Relaxed crystal structures

Rb4CaBr6 (R-3c), relaxed in r2SCAN+rVV10:
{"group": "R-3c", "cell": {"a": 13.056, "c": 16.322}, "sites": [["Rb", "6a", 0, 0, 0.25], ["Rb", "18e", 0.3762, 0, 0.25], ["Ca", "6b", 0, 0, 0], ["Br", "36f", 0.0306, 0.1936, 0.3975]]}

Cs4SrCl6 (R-3c), relaxed in r2SCAN+rVV10:
{"group": "R-3c", "cell": {"a": 13.063, "c": 16.627}, "sites": [["Cs", "6a", 0, 0, 0.25], ["Cs", "18e", 0.3702, 0, 0.25], ["Sr", "6b", 0, 0, 0], ["Cl", "36f", 0.0262, 0.1906, 0.3994]]}

Cs3RbSrCl6 (R-3c), relaxed in r2SCAN+rVV10:
{"group": "R-3c", "cell": {"a": 13.139, "c": 16.041}, "sites": [["Rb", "6a", 0, 0, 0.25], ["Cs", "18e", 0.3729, 0, 0.25], ["Sr", "6b", 0, 0, 0], ["Cl", "36f", 0.0254, 0.1869, 0.3939]]}

Cs3ThCl7 (R-3m), relaxed in r2SCAN+rVV10:
{"group": "R-3m", "cell": {"a": 10.13, "c": 14.345}, "sites": [["Cs", "9d", 0.5, 0, 0.5], ["Th", "3b", 0, 0, 0.5], ["Cl", "3a", 0, 0, 0], ["Cl", "18h", 0.1276, 0.8724, 0.6026]]}
